Relaxed structures from a DFT study of these cases:
- Zn in place of one Mo atom 1.1 Å below the Si-terminated tetragonal MoSi2(112) surface
- Zn in place of one Mo atom 3.1 Å below the Si-terminated tetragonal MoSi2(112) surface
- Zn in place of one Mo atom 5.0 Å below the Si-terminated tetragonal MoSi2(112) surface

They can include metastable forms, forms that only their symmetry keeps from distorting, and reference structures, such as a clean host or a free molecule. Many lattices were held, and may come from another functional. Learned potentials proposed many of the starting structures, and made any amorphous part.

A slab (19 Mo, 48 Si and 1 Zn atoms), relaxed in rev-vdW-DF2 with the first 20 atoms held:
68
Lattice="9.0932 0 0 -4.5466 9.0856 0 0 0 24" pbc="T T F"
Si 2.273 3.452 5.5
Si 6.82 3.452 5.5
Si -2.273 7.995 5.5
Si 2.273 7.995 5.5
Si 0 2.289 6.172
Si 4.546 2.289 6.172
Si 0 6.832 6.172
Si 4.546 6.832 6.172
Mo 2.273 1.168 6.82
Mo 6.82 1.168 6.82
Mo -2.273 5.711 6.82
Mo 2.273 5.711 6.82
Si 0 0.047 7.468
Si 4.546 0.047 7.468
Si 0 4.59 7.468
Si 4.546 4.59 7.468
Si 2.273 3.426 8.141
Si 6.82 3.426 8.141
Si -2.273 7.969 8.141
Si 2.273 7.969 8.141
Mo 0.006 2.294 8.795
Mo 4.541 2.292 8.798
Mo 0 6.838 8.79
Mo 4.549 6.841 8.788
Si 2.272 1.159 9.41
Si 6.821 1.164 9.403
Si -2.272 5.709 9.42
Si 2.274 5.71 9.4
Si -0.002 0.011 10.091
Si 4.547 0.002 10.099
Si -0.004 4.55 10.095
Si 4.553 4.554 10.092
Mo 6.821 3.42 10.736
Mo 2.27 7.973 10.748
Mo 2.27 3.428 10.765
Mo -2.273 7.957 10.776
Si -0.005 2.305 11.433
Si 4.554 2.287 11.416
Si 0.001 6.841 11.409
Si 4.55 6.847 11.41
Si 2.27 1.144 12.097
Si 6.818 1.158 12.079
Si -2.274 5.652 12.127
Si 2.285 5.693 12.077
Mo 0.004 0.022 12.693
Mo 4.544 4.548 12.678
Mo -0.003 4.564 12.719
Mo -0.01 9.074 12.737
Si 2.282 3.394 13.325
Si 6.796 3.434 13.328
Si -2.282 7.981 13.34
Si 2.316 7.954 13.326
Si 0.066 6.776 14.064
Si 4.554 6.816 14.059
Si 4.558 2.316 14.191
Si -0.059 2.398 14.219
Mo 2.271 1.105 14.65
Mo 6.809 1.129 14.621
Mo 2.323 5.629 14.637
Si -0.058 0.166 15.294
Si 4.551 4.561 15.288
Si 4.461 0.002 15.361
Si 0.002 4.641 15.395
Si -2.808 7.661 15.709
Si 2.111 3.317 15.799
Si 1.99 7.862 15.787
Zn -2.179 5.354 16.219
Si 6.097 2.887 16.28

A slab (19 Mo, 48 Si and 1 Zn atoms), relaxed in rev-vdW-DF2 with the first 20 atoms held:
68
Lattice="9.0932 0 0 -4.5466 9.0856 0 0 0 24" pbc="T T F"
Si 2.273 3.452 5.5
Si 6.82 3.452 5.5
Si -2.273 7.995 5.5
Si 2.273 7.995 5.5
Si 0 2.289 6.172
Si 4.546 2.289 6.172
Si 0 6.832 6.172
Si 4.546 6.832 6.172
Mo 2.273 1.168 6.82
Mo 6.82 1.168 6.82
Mo -2.273 5.711 6.82
Mo 2.273 5.711 6.82
Si 0 0.047 7.468
Si 4.546 0.047 7.468
Si 0 4.59 7.468
Si 4.546 4.59 7.468
Si 2.273 3.426 8.141
Si 6.82 3.426 8.141
Si -2.273 7.969 8.141
Si 2.273 7.969 8.141
Mo 0.002 2.29 8.815
Mo 4.546 2.292 8.807
Mo 0 6.839 8.807
Mo 4.546 6.841 8.806
Si 2.273 1.159 9.401
Si 6.819 1.154 9.398
Si -2.275 5.704 9.388
Si 2.273 5.709 9.401
Si 0.003 0.005 10.124
Si 4.551 0.004 10.097
Si 4.54 4.548 10.097
Si 0.002 4.553 10.093
Mo 2.27 3.422 10.767
Mo 6.816 3.416 10.752
Mo -2.282 7.96 10.774
Mo 2.283 7.97 10.771
Si -0.005 2.288 11.418
Si 4.546 2.29 11.424
Si 0.008 6.839 11.431
Si 4.549 6.838 11.424
Si -2.273 5.65 12
Si 6.825 1.137 12.079
Si 2.277 1.158 12.08
Si 2.257 5.69 12.081
Mo 4.542 0.006 12.714
Mo 0.004 4.55 12.697
Mo 4.537 4.565 12.718
Mo -4.53 9.08 12.825
Si 2.258 3.409 13.34
Si 6.794 3.373 13.306
Si -2.181 7.998 13.27
Si 2.27 7.982 13.369
Si -0.028 2.371 14.088
Si 4.385 6.732 14.071
Si 4.509 2.336 14.191
Si 0.057 6.825 14.188
Mo 2.242 1.147 14.619
Mo 6.747 1.173 14.63
Zn -2.191 5.628 14.565
Mo 2.257 5.639 14.645
Si 4.451 0.084 15.371
Si 4.485 4.516 15.419
Si -0.006 4.566 15.423
Si -3.136 7.897 15.506
Si -0.18 0.52 15.609
Si 2.347 3.309 15.858
Si 1.959 7.902 15.851
Si 6.708 3.351 15.985

A slab (19 Mo, 48 Si and 1 Zn atoms), relaxed in rev-vdW-DF2 with the first 20 atoms held:
68
Lattice="9.0932 0 0 -4.5466 9.0856 0 0 0 24" pbc="T T F"
Si 2.273 3.452 5.5
Si 6.82 3.452 5.5
Si -2.273 7.995 5.5
Si 2.273 7.995 5.5
Si 0 2.289 6.172
Si 4.546 2.289 6.172
Si 0 6.832 6.172
Si 4.546 6.832 6.172
Mo 2.273 1.168 6.82
Mo 6.82 1.168 6.82
Mo -2.273 5.711 6.82
Mo 2.273 5.711 6.82
Si 0 0.047 7.468
Si 4.546 0.047 7.468
Si 0 4.59 7.468
Si 4.546 4.59 7.468
Si 2.273 3.426 8.141
Si 6.82 3.426 8.141
Si -2.273 7.969 8.141
Si 2.273 7.969 8.141
Mo 0.005 2.296 8.793
Mo 4.542 2.295 8.798
Mo -0.003 6.838 8.795
Mo 4.549 6.837 8.793
Si 2.274 1.161 9.408
Si 6.818 1.165 9.402
Si -2.275 5.704 9.42
Si 2.274 5.708 9.4
Si -0.001 0.006 10.091
Si 4.548 0.009 10.091
Si 4.552 4.548 10.099
Si -0.006 4.552 10.1
Mo 2.279 7.971 10.74
Mo 2.271 3.433 10.765
Mo 6.819 3.418 10.753
Mo -2.282 7.949 10.784
Si -0.004 2.299 11.394
Si 4.549 2.3 11.441
Si 0.003 6.847 11.406
Si 4.541 6.837 11.417
Si 2.285 1.145 12.079
Si 6.81 1.136 12.08
Si -2.277 5.648 12.117
Si 2.273 5.7 12.083
Mo 0.01 0.028 12.697
Mo -0.011 4.568 12.727
Mo 4.549 4.551 12.726
Mo -0.009 9.081 12.687
Si 2.261 3.403 13.325
Si 6.804 3.414 13.34
Si -2.282 7.986 13.35
Si 2.299 7.967 13.343
Si -0.068 2.323 14.048
Si 0.078 6.845 14.039
Si 4.534 6.785 14.075
Si 4.629 2.327 14.266
Mo 6.823 1.03 14.616
Mo 2.258 1.13 14.61
Mo 2.281 5.649 14.634
Si -0.004 0.02 15.309
Si 4.465 0.009 15.294
Si 0.049 4.559 15.404
Si 4.653 4.606 15.385
Si 2.523 3.342 15.801
Si -2.513 7.817 15.794
Si 2.039 7.843 15.847
Zn -2.169 5.367 16.027
Si 0.308 2.237 16.492

A slab (19 Mo, 48 Si and 1 Zn atoms), relaxed in rev-vdW-DF2 with the first 20 atoms held:
68
Lattice="9.0932 0 0 -4.5466 9.0856 0 0 0 24" pbc="T T F"
Si 2.273 3.452 5.5
Si 6.82 3.452 5.5
Si -2.273 7.995 5.5
Si 2.273 7.995 5.5
Si 0 2.289 6.172
Si 4.546 2.289 6.172
Si 0 6.832 6.172
Si 4.546 6.832 6.172
Mo 2.273 1.168 6.82
Mo 6.82 1.168 6.82
Mo -2.273 5.711 6.82
Mo 2.273 5.711 6.82
Si 0 0.047 7.468
Si 4.546 0.047 7.468
Si 0 4.59 7.468
Si 4.546 4.59 7.468
Si 2.273 3.426 8.141
Si 6.82 3.426 8.141
Si -2.273 7.969 8.141
Si 2.273 7.969 8.141
Mo 0 2.292 8.812
Mo 4.547 2.293 8.808
Mo 0 6.843 8.835
Mo 4.547 6.828 8.799
Si 2.28 1.162 9.412
Si 6.814 1.162 9.411
Si -2.272 5.7 9.409
Si 2.272 5.7 9.408
Si 4.547 9.069 10.011
Si 4.547 0.014 10.11
Si 4.547 4.531 10.096
Si 0.001 4.553 10.111
Mo 2.273 3.416 10.769
Mo 6.821 3.414 10.769
Mo -2.292 7.971 10.775
Mo 2.292 7.971 10.774
Si 0 2.35 11.419
Si 4.547 2.322 11.449
Si 4.547 6.778 11.362
Si 0 6.838 11.458
Si 2.319 1.154 12.096
Si 6.775 1.153 12.092
Si -2.275 5.682 12.099
Si 2.275 5.683 12.099
Zn 4.546 9.081 12.569
Mo 4.548 0.018 12.719
Mo 0 4.543 12.721
Mo 4.548 4.58 12.72
Si 2.252 3.402 13.364
Si 6.841 3.403 13.363
Si -2.168 7.937 13.352
Si 2.175 7.937 13.353
Si 4.548 2.293 14.183
Si 0 6.854 14.27
Si 0.002 2.411 14.407
Si 4.541 6.747 14.376
Mo 2.299 1.126 14.647
Mo 6.799 1.126 14.641
Mo -2.267 5.671 14.644
Mo 2.265 5.67 14.641
Si 4.53 9.073 15.122
Si 4.545 4.507 15.326
Si 4.54 0.042 15.35
Si 0.001 4.599 15.357
Si 2.314 3.35 15.911
Si 6.771 3.351 15.909
Si -2.371 7.924 15.859
Si 2.26 7.922 15.876

A slab (19 Mo, 48 Si and 1 Zn atoms), relaxed in rev-vdW-DF2 with the first 20 atoms held:
68
Lattice="9.0932 0 0 -4.5466 9.0856 0 0 0 24" pbc="T T F"
Si 2.273 3.452 5.5
Si 6.82 3.452 5.5
Si -2.273 7.995 5.5
Si 2.273 7.995 5.5
Si 0 2.289 6.172
Si 4.546 2.289 6.172
Si 0 6.832 6.172
Si 4.546 6.832 6.172
Mo 2.273 1.168 6.82
Mo 6.82 1.168 6.82
Mo -2.273 5.711 6.82
Mo 2.273 5.711 6.82
Si 0 0.047 7.468
Si 4.546 0.047 7.468
Si 0 4.59 7.468
Si 4.546 4.59 7.468
Si 2.273 3.426 8.141
Si 6.82 3.426 8.141
Si -2.273 7.969 8.141
Si 2.273 7.969 8.141
Mo 0 2.293 8.803
Mo 4.547 2.295 8.794
Mo 0 6.839 8.822
Mo 4.547 6.833 8.789
Si 2.275 1.155 9.401
Si 6.818 1.155 9.402
Si -2.279 5.699 9.405
Si 2.278 5.7 9.407
Si 0.003 0.001 10.11
Si 4.545 0.017 10.091
Si 0 4.549 10.112
Si 4.546 4.554 10.101
Mo 2.276 3.415 10.755
Mo 6.815 3.413 10.758
Mo -2.28 7.959 10.757
Mo 2.278 7.96 10.755
Si -0.002 2.342 11.419
Si 4.55 2.301 11.422
Si 0.001 6.827 11.437
Si 4.543 6.871 11.402
Si 2.303 1.143 12.065
Si 6.809 1.134 12.068
Si -2.269 5.674 12.083
Si 2.27 5.678 12.088
Mo 0 4.544 12.722
Mo 4.55 4.578 12.706
Mo 0.002 9.082 12.684
Zn 0.029 0.203 13.075
Si 2.215 3.388 13.339
Si -2.143 7.945 13.321
Si 2.133 7.946 13.322
Si 6.873 3.381 13.354
Si 4.564 6.636 14.142
Si 4.544 2.3 14.163
Si -0.018 6.842 14.223
Mo 2.342 1.135 14.614
Mo 6.756 1.128 14.611
Si -0.003 2.319 14.555
Mo -2.276 5.645 14.647
Mo 2.252 5.676 14.67
Si 4.502 0.081 15.328
Si 4.537 4.516 15.333
Si -0.019 4.583 15.318
Si 3.414 8.188 15.506
Si -2.975 7.985 15.629
Si 2.34 3.32 15.831
Si 6.733 3.332 15.865
Si 1.229 7.44 16.456

A slab (19 Mo, 48 Si and 1 Zn atoms), relaxed in rev-vdW-DF2 with the first 20 atoms held:
68
Lattice="9.0932 0 0 -4.5466 9.0856 0 0 0 24" pbc="T T F"
Si 2.273 3.452 5.5
Si 6.82 3.452 5.5
Si -2.273 7.995 5.5
Si 2.273 7.995 5.5
Si 0 2.289 6.172
Si 4.546 2.289 6.172
Si 0 6.832 6.172
Si 4.546 6.832 6.172
Mo 2.273 1.168 6.82
Mo 6.82 1.168 6.82
Mo -2.273 5.711 6.82
Mo 2.273 5.711 6.82
Si 0 0.047 7.468
Si 4.546 0.047 7.468
Si 0 4.59 7.468
Si 4.546 4.59 7.468
Si 2.273 3.426 8.141
Si 6.82 3.426 8.141
Si -2.273 7.969 8.141
Si 2.273 7.969 8.141
Mo -0.003 2.285 8.818
Mo 4.55 2.284 8.818
Mo 0 6.837 8.809
Mo 4.544 6.838 8.811
Si 2.275 1.174 9.4
Si 6.82 1.217 9.38
Si -2.273 5.702 9.42
Si 2.273 5.665 9.358
Si 0.058 0.011 10.106
Si 4.494 0.009 10.107
Si 0.002 4.56 10.105
Si 4.543 4.559 10.104
Mo 2.273 3.439 10.751
Mo 6.818 3.413 10.764
Mo -2.274 7.964 10.755
Zn 2.284 7.971 10.777
Si -0.002 2.296 11.457
Si 4.547 2.296 11.458
Si -0.047 6.846 11.461
Si 4.602 6.843 11.462
Si 2.272 1.138 12.079
Si 2.272 5.64 12.134
Si -2.272 5.67 12.105
Si 6.818 1.184 12.156
Mo 4.55 0.011 12.716
Mo 9.084 0.009 12.715
Mo 0.004 4.563 12.714
Mo 4.54 4.564 12.715
Si 2.273 3.396 13.337
Si -2.274 7.93 13.342
Si 6.819 3.416 13.353
Si 2.267 7.956 13.429
Si -0.011 2.296 14.24
Si 4.538 2.299 14.242
Si -0.008 6.837 14.264
Si 4.536 6.834 14.259
Mo 2.27 1.101 14.622
Mo 6.816 1.123 14.667
Mo -2.277 5.649 14.661
Mo 2.268 5.654 14.656
Si -0.025 4.543 15.33
Si 4.507 4.541 15.332
Si -0.019 9.084 15.332
Si 4.503 9.082 15.332
Si 2.146 3.323 15.844
Si 6.688 3.335 15.857
Si -2.405 7.88 15.852
Si 2.145 7.872 15.939
